Relaxed structures from a DFT study of these cases:
- (2,4-dimethylpentadienyl)(ethylcyclopentadienyl)ruthenium adsorbed on amorphous Al2O3 with 7.2 OH per nm²
- the reaction O-H* + Ru(EtCp)(dmpd) → O-Ru(EtCp)* + Hdmpd (Ru(EtCp)(dmpd) = (2,4-dimethylpentadienyl)(ethylcyclopentadienyl)ruthenium) on amorphous Al2O3 with 7.2 OH per nm²
- the reaction O-H* + Ru(EtCp)(dmpd) → O-Ru(dmpd)* + EtCpH (Ru(EtCp)(dmpd) = (2,4-dimethylpentadienyl)(ethylcyclopentadienyl)ruthenium) on amorphous Al2O3 with 7.2 OH per nm²

They can include metastable forms and reference structures, such as a clean host or a free molecule. Learned potentials proposed many of the starting structures, and made any amorphous part.

A slab (Al36C14H34O61Ru), relaxed in r2SCAN+rVV10 with the first 52 atoms held:
146
Lattice="10.3634 0 0 -0.0736 10.699 0 0 0 32.5" pbc="T T F"
H 0.559 4.656 6
H 9.607 0.713 6.198
H 5.632 10.403 6.731
O 0.467 5.129 6.828
O 9.748 10.666 6.761
H 9.216 6.821 7.071
O 5.081 10.394 7.52
H 5.85 3.325 7.611
H 1.074 0.032 7.696
O 8.667 6.339 7.703
O 9.895 2.857 7.856
O 7.309 9.059 7.923
O 7.394 1.112 8.008
O 5.21 2.731 8.013
O 2.407 3.369 8.13
Al 9.449 4.684 8.081
Al 1.776 5.05 8.104
O 2.843 6.349 8.106
Al 8.641 10.293 8.097
O 1.708 0.529 8.281
Al 1.059 2.227 8.485
Al 5.694 1.061 8.626
O 7.882 4.029 8.639
O 9.609 8.793 8.656
Al 8.473 2.212 8.85
Al 5.698 9.097 8.78
Al 8.071 7.672 8.858
O 3.776 9.044 9.201
Al 3.864 3.176 9.336
O 0.419 4.942 9.326
O 9.387 0.712 9.424
Al 3.141 7.388 9.432
O 4.031 1.361 9.509
O 6.329 7.542 9.528
Al 2.936 10.63 9.5
O 5.972 10.427 9.972
Al 6.879 4.149 10.114
O 0.801 2.328 10.245
O 5.134 4.168 10.174
Al 10.305 8.272 10.16
O 1.593 7.613 10.329
O 9.011 7.104 10.36
O 7.605 2.534 10.503
O 2.728 4.054 10.619
Al 0.226 0.58 10.739
O 4.096 6.629 10.674
Al 0.954 4.024 10.782
O 1.936 10.629 10.955
O 7.274 5.504 11.122
Al 5.875 6.843 11.183
O 9.971 9.604 11.252
Al 4.009 4.947 11.604
Al 5.888 10.121 11.642
Al 8.894 5.934 11.701
O 10.053 4.545 11.952
Al 8.017 1.815 12.085
Al 1.986 7.266 12.084
O 9.744 1.327 12.212
O 6.374 8.448 12.195
O 4.389 10.527 12.504
O 6.893 0.551 12.574
O 2.474 5.647 12.568
O 5.232 5.973 12.621
O 0.261 7.413 12.658
Al 2.552 10.392 12.69
O 4.514 3.569 12.755
Al 10.095 9.117 12.898
O 2.726 8.532 13.068
O 7.637 3.128 13.171
O 2.31 1.422 13.325
O 8.609 5.92 13.513
O 0.874 10.224 13.536
Al 0.395 1.204 13.715
Al 3.496 2.587 13.815
Al 6.014 3.337 13.765
Al 9.661 4.345 13.808
Al 7.063 8.507 13.877
Al 5.346 0.227 14.049
O 8.815 8.613 13.965
O 0.311 2.916 14.325
Al 2.265 5.35 14.31
Al 5.122 6.146 14.324
O 5.077 1.913 14.472
O 0.544 5.501 14.537
Al 9.953 7.028 14.459
H 1.24 3.246 14.645
O 2.645 3.738 14.801
O 6.486 7.145 14.81
O 6.629 9.996 14.79
O 9.409 0.929 14.94
O 6.04 4.714 14.906
O 3.483 6.569 14.878
Al 2.837 8.336 14.946
O 3.888 9.974 14.915
Al 7.637 5.626 15.092
O 0.967 8.041 15.172
O 8.638 4.119 15.342
Al 8.057 10.647 15.672
Al 9.137 2.5 15.908
O 8.853 6.724 15.942
H 3.904 10.084 15.884
H 0.771 8.441 16.029
O 7.648 1.514 16.445
H 8.578 7.571 16.352
H 4.56 1.366 16.717
O 2.989 8.61 16.703
O 8.538 9.378 16.766
H 3.847 4.052 16.968
H 6.699 3.897 17.148
H 7.041 1.664 17.202
O 10.122 2.581 17.32
H 2.896 7.873 17.306
H 0.331 3.34 17.433
H 4.317 5.677 17.383
H 5.452 10.692 17.42
C 4.9 0.858 17.616
H 2.488 2.017 17.641
H 8.793 9.616 17.659
C 3.992 4.723 17.821
H 1.904 5.284 17.841
H 1.969 0.397 18.055
C 6.419 3.896 18.19
C 2.535 1.259 18.425
C 2.671 4.942 18.543
C 3.951 0.842 18.682
C 5.108 4.213 18.678
H 6.691 10.321 18.716
H 2.313 4.023 19.01
Ru 5.636 2.111 19.215
H 8.307 3.313 19.217
H 2.03 1.64 19.313
C 7.268 3.603 19.293
H 2.764 5.699 19.326
C 6.785 0.306 19.556
H 7.771 0.411 20.003
C 4.352 0.531 20.014
C 5.16 4.089 20.103
C 5.694 0.367 20.475
C 6.488 3.717 20.481
H 3.593 0.659 20.782
H 4.341 4.273 20.782
H 6.841 3.555 21.488
C 5.939 0.396 21.96
H 6.922 0.816 22.176
H 5.852 10.077 22.361
H 5.185 0.98 22.49

A slab (Al36C14H34O61Ru), relaxed in r2SCAN+rVV10 with the first 52 atoms held:
146
Lattice="10.3634 0 0 -0.0736 10.699 0 0 0 32.5" pbc="T T F"
H 0.559 4.656 6
H 9.607 0.713 6.198
H 5.632 10.403 6.731
O 0.467 5.129 6.828
O 9.748 10.666 6.761
H 9.216 6.821 7.071
O 5.081 10.394 7.52
H 5.85 3.325 7.611
H 1.074 0.032 7.696
O 8.667 6.339 7.703
O 9.895 2.857 7.856
O 7.309 9.059 7.923
O 7.394 1.112 8.008
O 5.21 2.731 8.013
O 2.407 3.369 8.13
Al 9.449 4.684 8.081
Al 1.776 5.05 8.104
O 2.843 6.349 8.106
Al 8.641 10.293 8.097
O 1.708 0.529 8.281
Al 1.059 2.227 8.485
Al 5.694 1.061 8.626
O 7.882 4.029 8.639
O 9.609 8.793 8.656
Al 8.473 2.212 8.85
Al 5.698 9.097 8.78
Al 8.071 7.672 8.858
O 3.776 9.044 9.201
Al 3.864 3.176 9.336
O 0.419 4.942 9.326
O 9.387 0.712 9.424
Al 3.141 7.388 9.432
O 4.031 1.361 9.509
O 6.329 7.542 9.528
Al 2.936 10.63 9.5
O 5.972 10.427 9.972
Al 6.879 4.149 10.114
O 0.801 2.328 10.245
O 5.134 4.168 10.174
Al 10.305 8.272 10.16
O 1.593 7.613 10.329
O 9.011 7.104 10.36
O 7.605 2.534 10.503
O 2.728 4.054 10.619
Al 0.226 0.58 10.739
O 4.096 6.629 10.674
Al 0.954 4.024 10.782
O 1.936 10.629 10.955
O 7.274 5.504 11.122
Al 5.875 6.843 11.183
O 9.971 9.604 11.252
Al 4.009 4.947 11.604
Al 5.889 10.119 11.64
Al 8.893 5.932 11.702
O 10.056 4.545 11.955
Al 8.016 1.815 12.087
Al 1.989 7.267 12.083
O 9.743 1.327 12.211
O 6.372 8.447 12.193
O 4.388 10.53 12.493
O 6.89 0.55 12.578
O 2.477 5.649 12.572
O 5.232 5.975 12.62
O 0.267 7.419 12.663
Al 2.551 10.398 12.694
O 4.512 3.568 12.756
Al 10.093 9.122 12.898
O 2.731 8.534 13.065
O 7.639 3.125 13.175
O 2.305 1.43 13.32
O 8.612 5.92 13.514
O 0.872 10.227 13.541
Al 0.386 1.206 13.718
Al 3.491 2.591 13.82
Al 6.014 3.338 13.761
Al 9.669 4.349 13.814
Al 7.061 8.504 13.874
Al 5.342 0.235 14.034
O 8.812 8.608 13.956
O 0.309 2.913 14.343
Al 2.268 5.354 14.315
Al 5.126 6.145 14.324
O 5.075 1.916 14.474
O 0.546 5.506 14.538
Al 9.955 7.032 14.456
H 1.246 3.246 14.654
O 2.64 3.742 14.803
O 6.488 7.145 14.811
O 6.604 9.985 14.791
O 9.378 0.93 14.927
O 6.046 4.716 14.894
O 3.491 6.573 14.881
Al 2.845 8.341 14.936
O 3.847 10.011 14.889
Al 7.638 5.623 15.094
O 0.98 8.039 15.175
O 8.648 4.129 15.349
Al 8.016 10.668 15.666
H 3.823 10.173 15.847
Al 9.114 2.5 15.896
O 8.853 6.734 15.944
H 0.828 8.359 16.072
H 8.565 7.582 16.339
O 7.589 1.548 16.401
O 3.007 8.603 16.701
H 4.529 1.745 16.764
O 8.492 9.419 16.786
H 5.43 3.357 16.937
H 6.98 1.732 17.147
O 10.082 2.477 17.327
H 2.999 7.829 17.263
H 0.402 3.137 17.444
H 9.093 9.668 17.49
H 4.216 0.134 17.57
C 4.343 1.212 17.685
C 5.813 3.558 17.928
H 6.749 4.117 17.921
C 3.537 1.76 18.73
H 7.119 10.155 18.679
H 1.511 1.124 18.887
C 4.926 3.881 18.998
H 8.572 1.739 19.094
H 2.611 10.562 19.25
Ru 5.633 1.865 19.292
C 3.799 3.052 19.279
C 2.47 0.924 19.38
C 7.023 0.166 19.477
H 4.757 5.95 19.532
C 7.755 1.367 19.7
H 4.713 9.197 19.7
C 5.214 5.032 19.921
H 6.288 5.213 19.985
H 3.213 3.32 20.155
H 2.359 1.142 20.444
C 6.007 0.051 20.483
C 5.029 9.577 20.677
C 7.202 2.008 20.849
H 4.827 4.863 20.927
H 6.598 8.098 20.94
H 4.123 9.898 21.198
C 6.127 1.2 21.331
H 7.543 2.939 21.277
C 5.713 8.459 21.468
H 5.039 7.614 21.616
H 5.519 1.402 22.201
H 6.033 8.817 22.448

A slab (Al36C14H34O61Ru), relaxed in r2SCAN+rVV10 with the first 52 atoms held:
146
Lattice="10.3634 0 0 -0.0736 10.699 0 0 0 32.5" pbc="T T F"
H 0.559 4.656 6
H 9.607 0.713 6.198
H 5.632 10.403 6.731
O 0.467 5.129 6.828
O 9.748 10.666 6.761
H 9.216 6.821 7.071
O 5.081 10.394 7.52
H 5.85 3.325 7.611
H 1.074 0.032 7.696
O 8.667 6.339 7.703
O 9.895 2.857 7.856
O 7.309 9.059 7.923
O 7.394 1.112 8.008
O 5.21 2.731 8.013
O 2.407 3.369 8.13
Al 9.449 4.684 8.081
Al 1.776 5.05 8.104
O 2.843 6.349 8.106
Al 8.641 10.293 8.097
O 1.708 0.529 8.281
Al 1.059 2.227 8.485
Al 5.694 1.061 8.626
O 7.882 4.029 8.639
O 9.609 8.793 8.656
Al 8.473 2.212 8.85
Al 5.698 9.097 8.78
Al 8.071 7.672 8.858
O 3.776 9.044 9.201
Al 3.864 3.176 9.336
O 0.419 4.942 9.326
O 9.387 0.712 9.424
Al 3.141 7.388 9.432
O 4.031 1.361 9.509
O 6.329 7.542 9.528
Al 2.936 10.63 9.5
O 5.972 10.427 9.972
Al 6.879 4.149 10.114
O 0.801 2.328 10.245
O 5.134 4.168 10.174
Al 10.305 8.272 10.16
O 1.593 7.613 10.329
O 9.011 7.104 10.36
O 7.605 2.534 10.503
O 2.728 4.054 10.619
Al 0.226 0.58 10.739
O 4.096 6.629 10.674
Al 0.954 4.024 10.782
O 1.936 10.629 10.955
O 7.274 5.504 11.122
Al 5.875 6.843 11.183
O 9.971 9.604 11.252
Al 4.009 4.947 11.604
Al 5.888 10.12 11.642
Al 8.892 5.933 11.702
O 10.057 4.548 11.955
Al 8.016 1.815 12.087
Al 1.988 7.269 12.085
O 9.746 1.331 12.206
O 6.373 8.445 12.191
O 4.388 10.528 12.503
O 6.893 0.549 12.575
O 2.477 5.651 12.571
O 5.233 5.973 12.621
O 0.267 7.422 12.667
Al 2.55 10.396 12.688
O 4.511 3.569 12.762
Al 10.092 9.124 12.898
O 2.732 8.534 13.071
O 7.632 3.124 13.174
O 2.308 1.426 13.322
O 8.613 5.926 13.514
O 0.876 10.226 13.534
Al 0.395 1.207 13.708
Al 3.493 2.588 13.825
Al 6.011 3.33 13.769
Al 9.675 4.358 13.813
Al 7.061 8.498 13.872
Al 5.342 0.232 14.045
O 8.812 8.617 13.964
O 0.309 2.915 14.339
Al 2.269 5.354 14.314
Al 5.126 6.141 14.325
O 5.071 1.911 14.481
O 0.55 5.512 14.539
Al 9.957 7.037 14.463
H 1.249 3.249 14.651
O 2.633 3.74 14.801
O 6.488 7.14 14.812
O 6.61 9.981 14.783
O 9.39 0.923 14.905
O 6.04 4.71 14.907
O 3.49 6.57 14.884
Al 2.844 8.337 14.942
O 3.879 9.991 14.917
Al 7.639 5.621 15.1
O 0.979 8.047 15.184
O 8.651 4.129 15.339
Al 8.036 10.656 15.64
Al 9.12 2.495 15.87
O 8.854 6.732 15.946
H 3.905 10.072 15.886
H 0.801 8.403 16.064
H 8.569 7.58 16.345
O 7.589 1.545 16.352
O 3.023 8.603 16.708
O 8.508 9.403 16.756
H 4.587 2.972 16.868
H 6.97 1.763 17.08
H 6.106 3.931 17.225
H 3.662 1.485 17.316
O 10.068 2.462 17.312
H 3.032 7.836 17.281
H 0.451 3.056 17.39
H 8.845 9.646 17.62
C 4.223 2.349 17.671
H 6.372 10.164 18.018
C 6.553 3.789 18.2
H 7.634 3.922 18.212
H 3.602 10.012 18.789
C 3.747 2.899 18.897
C 6.438 0.005 18.953
H 8.436 1.035 18.995
H 2.214 1.414 19.14
Ru 5.709 2.059 19.237
H 4.989 8.007 19.248
H 1.648 3.064 19.31
C 5.881 4.209 19.386
C 7.505 0.789 19.489
C 2.483 2.393 19.536
C 4.525 3.842 19.639
C 4.037 9.881 19.784
H 3.369 7.817 19.93
C 5.29 10.687 19.906
C 4.297 8.388 20.003
H 6.572 6.02 20.293
H 7.683 4.665 20.454
C 6.628 4.94 20.468
H 3.303 10.243 20.509
H 2.57 2.328 20.622
H 4.129 4.122 20.612
C 7.105 1.258 20.773
C 5.79 0.767 21.029
H 4.735 8.201 20.986
H 7.696 1.881 21.427
H 6.223 4.737 21.461
H 5.211 0.938 21.925

A slab (Al36C14H34O61Ru), relaxed in r2SCAN+rVV10 with the first 52 atoms held:
146
Lattice="10.3634 0 0 -0.0736 10.699 0 0 0 32.5" pbc="T T F"
H 0.559 4.656 6
H 9.607 0.713 6.198
H 5.632 10.403 6.731
O 0.467 5.129 6.828
O 9.748 10.666 6.761
H 9.216 6.821 7.071
O 5.081 10.394 7.52
H 5.85 3.325 7.611
H 1.074 0.032 7.696
O 8.667 6.339 7.703
O 9.895 2.857 7.856
O 7.309 9.059 7.923
O 7.394 1.112 8.008
O 5.21 2.731 8.013
O 2.407 3.369 8.13
Al 9.449 4.684 8.081
Al 1.776 5.05 8.104
O 2.843 6.349 8.106
Al 8.641 10.293 8.097
O 1.708 0.529 8.281
Al 1.059 2.227 8.485
Al 5.694 1.061 8.626
O 7.882 4.029 8.639
O 9.609 8.793 8.656
Al 8.473 2.212 8.85
Al 5.698 9.097 8.78
Al 8.071 7.672 8.858
O 3.776 9.044 9.201
Al 3.864 3.176 9.336
O 0.419 4.942 9.326
O 9.387 0.712 9.424
Al 3.141 7.388 9.432
O 4.031 1.361 9.509
O 6.329 7.542 9.528
Al 2.936 10.63 9.5
O 5.972 10.427 9.972
Al 6.879 4.149 10.114
O 0.801 2.328 10.245
O 5.134 4.168 10.174
Al 10.305 8.272 10.16
O 1.593 7.613 10.329
O 9.011 7.104 10.36
O 7.605 2.534 10.503
O 2.728 4.054 10.619
Al 0.226 0.58 10.739
O 4.096 6.629 10.674
Al 0.954 4.024 10.782
O 1.936 10.629 10.955
O 7.274 5.504 11.122
Al 5.875 6.843 11.183
O 9.971 9.604 11.252
Al 4.009 4.947 11.604
Al 5.893 10.124 11.645
Al 8.892 5.933 11.701
O 10.055 4.544 11.958
Al 8.019 1.816 12.086
Al 1.982 7.272 12.084
O 9.75 1.337 12.207
O 6.37 8.443 12.187
O 4.389 10.521 12.511
O 6.909 0.543 12.573
O 2.467 5.65 12.557
O 5.233 5.968 12.621
O 0.259 7.425 12.666
Al 2.546 10.392 12.694
O 4.513 3.567 12.762
Al 10.086 9.127 12.9
O 2.729 8.531 13.074
O 7.634 3.126 13.172
O 2.301 1.429 13.312
O 8.608 5.93 13.512
O 0.872 10.227 13.537
Al 0.394 1.21 13.71
Al 3.487 2.588 13.815
Al 6.013 3.329 13.772
Al 9.67 4.357 13.815
Al 7.051 8.492 13.866
O 8.802 8.629 13.968
Al 5.311 0.216 14.064
Al 2.258 5.354 14.297
Al 5.118 6.13 14.326
O 0.3 2.911 14.373
O 5.068 1.908 14.479
O 0.543 5.515 14.535
Al 9.949 7.039 14.463
H 1.252 3.251 14.67
O 2.617 3.74 14.779
O 6.48 7.134 14.805
O 6.586 9.968 14.783
O 9.384 0.919 14.903
O 6.036 4.703 14.919
O 3.48 6.556 14.867
Al 2.839 8.327 14.949
O 3.827 10.013 14.931
Al 7.633 5.624 15.093
O 0.964 8.052 15.183
O 8.644 4.135 15.337
Al 8.03 10.644 15.619
Al 9.127 2.502 15.86
O 8.843 6.738 15.942
H 3.78 10.176 15.891
H 0.762 8.458 16.036
O 7.539 1.557 16.271
H 3.827 1.771 16.433
H 8.562 7.58 16.355
H 2.177 1.075 16.744
O 3.046 8.545 16.697
O 8.498 9.434 16.775
H 6.856 1.767 16.908
C 3.045 1.574 17.159
H 2.822 7.818 17.277
O 9.927 2.406 17.367
H 4.57 3.744 17.394
H 3.073 4.642 17.533
H 5.745 10.208 17.549
H 0.423 2.769 17.576
H 8.868 9.724 17.611
H 1.278 0.005 17.894
C 3.691 3.883 18.027
C 2.919 2.597 18.15
C 5.465 10.477 18.558
H 6.429 1.826 18.895
C 1.575 10.674 18.909
H 4.006 4.27 18.998
Ru 3.64 0.795 19.084
H 4.33 8.674 19.179
C 5.839 0.994 19.253
C 2.163 2.371 19.341
C 4.723 9.646 19.434
H 1.379 9.728 19.411
C 1.613 1.12 19.76
H 2.193 3.159 20.088
C 5.275 0.898 20.561
C 4.551 10.327 20.684
C 1.12 1.013 21.175
H 0.046 1.225 21.204
H 5.358 1.64 21.343
H 1.26 0.001 21.556
H 3.112 9.103 21.658
H 1.623 1.713 21.845
C 3.953 9.751 21.925
H 5.376 8.125 22.141
H 3.545 10.557 22.541
C 4.98 8.952 22.732
H 5.822 9.585 23.019
H 4.535 8.542 23.64

A slab (Al36C14H34O61Ru), relaxed in r2SCAN+rVV10 with the first 52 atoms held:
146
Lattice="10.3634 0 0 -0.0736 10.699 0 0 0 32.5" pbc="T T F"
H 0.559 4.656 6
H 9.607 0.713 6.198
H 5.632 10.403 6.731
O 0.467 5.129 6.828
O 9.748 10.666 6.761
H 9.216 6.821 7.071
O 5.081 10.394 7.52
H 5.85 3.325 7.611
H 1.074 0.032 7.696
O 8.667 6.339 7.703
O 9.895 2.857 7.856
O 7.309 9.059 7.923
O 7.394 1.112 8.008
O 5.21 2.731 8.013
O 2.407 3.369 8.13
Al 9.449 4.684 8.081
Al 1.776 5.05 8.104
O 2.843 6.349 8.106
Al 8.641 10.293 8.097
O 1.708 0.529 8.281
Al 1.059 2.227 8.485
Al 5.694 1.061 8.626
O 7.882 4.029 8.639
O 9.609 8.793 8.656
Al 8.473 2.212 8.85
Al 5.698 9.097 8.78
Al 8.071 7.672 8.858
O 3.776 9.044 9.201
Al 3.864 3.176 9.336
O 0.419 4.942 9.326
O 9.387 0.712 9.424
Al 3.141 7.388 9.432
O 4.031 1.361 9.509
O 6.329 7.542 9.528
Al 2.936 10.63 9.5
O 5.972 10.427 9.972
Al 6.879 4.149 10.114
O 0.801 2.328 10.245
O 5.134 4.168 10.174
Al 10.305 8.272 10.16
O 1.593 7.613 10.329
O 9.011 7.104 10.36
O 7.605 2.534 10.503
O 2.728 4.054 10.619
Al 0.226 0.58 10.739
O 4.096 6.629 10.674
Al 0.954 4.024 10.782
O 1.936 10.629 10.955
O 7.274 5.504 11.122
Al 5.875 6.843 11.183
O 9.971 9.604 11.252
Al 4.009 4.947 11.604
Al 5.89 10.12 11.643
Al 8.891 5.935 11.7
O 10.055 4.551 11.952
Al 8.015 1.814 12.086
Al 1.988 7.266 12.086
O 9.744 1.328 12.208
O 6.375 8.447 12.193
O 4.391 10.529 12.503
O 6.895 0.547 12.576
O 2.476 5.647 12.572
O 5.232 5.974 12.62
O 0.266 7.422 12.666
Al 2.554 10.394 12.692
O 4.511 3.567 12.761
Al 10.095 9.124 12.899
O 2.735 8.53 13.07
O 7.625 3.12 13.173
O 2.309 1.429 13.319
O 8.615 5.932 13.511
O 0.88 10.226 13.532
Al 0.401 1.208 13.705
Al 3.492 2.591 13.824
Al 6.008 3.333 13.773
Al 9.678 4.364 13.807
Al 7.063 8.509 13.875
Al 5.339 0.233 14.049
O 8.815 8.627 13.971
O 0.313 2.921 14.316
Al 2.273 5.35 14.316
Al 5.126 6.149 14.322
O 5.068 1.914 14.492
O 0.553 5.513 14.541
Al 9.958 7.038 14.464
H 1.24 3.247 14.651
O 2.646 3.74 14.817
O 6.489 7.147 14.809
O 6.616 9.993 14.791
O 9.41 0.924 14.919
O 6.04 4.719 14.901
O 3.49 6.569 14.883
Al 2.842 8.338 14.945
O 3.86 10.006 14.91
Al 7.639 5.625 15.093
O 0.973 8.05 15.181
O 8.648 4.13 15.325
Al 8.055 10.65 15.654
Al 9.126 2.501 15.867
O 8.854 6.73 15.945
H 3.844 10.121 15.878
H 0.787 8.44 16.044
O 7.634 1.528 16.399
H 8.572 7.575 16.353
O 3.021 8.61 16.697
O 8.507 9.396 16.777
H 3.869 1.944 16.911
H 6.117 3.984 17.142
H 7.073 1.717 17.183
H 5.601 10.613 17.199
O 10.118 2.575 17.276
H 2.953 7.875 17.304
H 0.283 3.365 17.393
H 8.817 9.659 17.645
C 4.095 1.407 17.823
C 5.087 0.38 17.975
C 6.555 3.725 18.102
H 7.638 3.693 18.096
H 4.226 5.035 18.118
H 2.44 3.435 18.718
H 1.389 2.065 18.946
H 5.125 6.232 19.043
C 3.447 1.611 19.077
C 4.732 5.209 19.071
Ru 5.665 2.075 19.208
H 8.421 2.437 19.189
C 5.861 4.231 19.242
C 2.302 2.536 19.328
C 4.986 10.67 19.346
C 7.734 1.921 19.847
H 5.613 9.911 19.788
H 3.998 5.149 19.876
C 4.059 0.727 20.015
H 8.102 0.944 20.153
C 6.161 3.736 20.545
C 6.966 2.594 20.847
C 2.108 2.914 20.79
H 1.295 3.633 20.897
H 3.811 0.652 21.063
H 3.017 3.354 21.209
H 1.853 2.041 21.393
H 5.531 4.101 21.352
H 6.94 0.926 22.195
C 6.85 2.012 22.231
H 5.903 2.268 22.708
H 7.662 2.384 22.864

A slab (Al36C14H34O61Ru), relaxed in r2SCAN+rVV10 with the first 52 atoms held:
146
Lattice="10.3634 0 0 -0.0736 10.699 0 0 0 32.5" pbc="T T F"
H 0.559 4.656 6
H 9.607 0.713 6.198
H 5.632 10.403 6.731
O 0.467 5.129 6.828
O 9.748 10.666 6.761
H 9.216 6.821 7.071
O 5.081 10.394 7.52
H 5.85 3.325 7.611
H 1.074 0.032 7.696
O 8.667 6.339 7.703
O 9.895 2.857 7.856
O 7.309 9.059 7.923
O 7.394 1.112 8.008
O 5.21 2.731 8.013
O 2.407 3.369 8.13
Al 9.449 4.684 8.081
Al 1.776 5.05 8.104
O 2.843 6.349 8.106
Al 8.641 10.293 8.097
O 1.708 0.529 8.281
Al 1.059 2.227 8.485
Al 5.694 1.061 8.626
O 7.882 4.029 8.639
O 9.609 8.793 8.656
Al 8.473 2.212 8.85
Al 5.698 9.097 8.78
Al 8.071 7.672 8.858
O 3.776 9.044 9.201
Al 3.864 3.176 9.336
O 0.419 4.942 9.326
O 9.387 0.712 9.424
Al 3.141 7.388 9.432
O 4.031 1.361 9.509
O 6.329 7.542 9.528
Al 2.936 10.63 9.5
O 5.972 10.427 9.972
Al 6.879 4.149 10.114
O 0.801 2.328 10.245
O 5.134 4.168 10.174
Al 10.305 8.272 10.16
O 1.593 7.613 10.329
O 9.011 7.104 10.36
O 7.605 2.534 10.503
O 2.728 4.054 10.619
Al 0.226 0.58 10.739
O 4.096 6.629 10.674
Al 0.954 4.024 10.782
O 1.936 10.629 10.955
O 7.274 5.504 11.122
Al 5.875 6.843 11.183
O 9.971 9.604 11.252
Al 4.009 4.947 11.604
Al 5.885 10.126 11.646
Al 8.888 5.929 11.698
O 10.061 4.552 11.956
Al 8.016 1.816 12.086
Al 1.994 7.273 12.091
O 9.749 1.331 12.215
O 6.372 8.446 12.184
O 4.382 10.517 12.528
O 6.909 0.543 12.554
O 2.475 5.649 12.566
O 5.24 5.963 12.611
O 0.283 7.443 12.69
Al 2.537 10.388 12.69
O 4.513 3.564 12.774
Al 10.088 9.136 12.896
O 2.728 8.535 13.091
O 7.616 3.11 13.181
O 2.311 1.417 13.33
O 8.626 5.944 13.505
O 0.868 10.23 13.541
Al 0.392 1.212 13.724
Al 3.486 2.587 13.829
Al 6.006 3.319 13.793
Al 9.696 4.379 13.815
Al 7.071 8.515 13.855
O 8.82 8.638 13.972
Al 5.298 0.206 14.08
O 0.309 2.923 14.342
Al 2.279 5.351 14.313
Al 5.141 6.135 14.31
O 5.048 1.894 14.507
O 0.563 5.528 14.546
Al 9.982 7.06 14.476
H 1.249 3.25 14.672
O 2.628 3.737 14.801
O 6.495 7.152 14.79
O 6.609 10 14.757
O 9.39 0.941 14.943
O 6.052 4.717 14.913
O 3.511 6.559 14.852
Al 2.838 8.305 14.969
O 3.889 9.909 14.987
Al 7.649 5.641 15.078
O 0.997 8.071 15.246
O 8.649 4.151 15.318
Al 8.029 10.656 15.647
Al 9.119 2.529 15.876
O 8.862 6.75 15.937
H 2.109 0.608 16.006
H 3.924 10.088 15.953
H 0.867 8.234 16.194
H 8.589 7.612 16.322
O 7.567 1.557 16.361
H 6.007 8.643 16.661
H 0.611 0.01 16.832
O 3.036 8.228 16.793
O 8.491 9.41 16.765
C 1.652 0.286 16.944
H 3.589 2.168 17.069
H 3.892 7.848 17.058
H 7.09 1.694 17.181
O 9.996 2.664 17.345
H 5.304 0.446 17.434
H 7.918 9.315 17.537
H 10.241 3.55 17.613
C 5.603 8.928 17.619
H 2.313 3.125 17.789
C 2.945 2.248 17.948
C 5.02 10.213 17.949
H -0.027 9.359 17.965
C 2.079 1.033 18.09
Ru 2.706 9.744 18.241
H 5.575 7.008 18.694
C 5.341 8.067 18.667
C 0.725 9.067 18.688
H 3.568 2.421 18.828
H 0.615 8.038 19.032
C 4.568 10.133 19.313
C 1.751 0.569 19.395
C 4.651 8.769 19.71
C 1.16 9.977 19.705
H 4.512 0.275 19.981
H 2.167 1.131 20.228
C 4.439 8.216 21.092
C 1.197 9.542 21.142
H 4.996 7.277 21.169
H 1.311 8.46 21.217
H 3.392 7.95 21.264
H 0.242 9.796 21.613
H 1.993 10.023 21.711
H 5.95 9.418 22.084
C 4.895 9.162 22.201
H 4.328 10.095 22.184
H 4.757 8.71 23.185
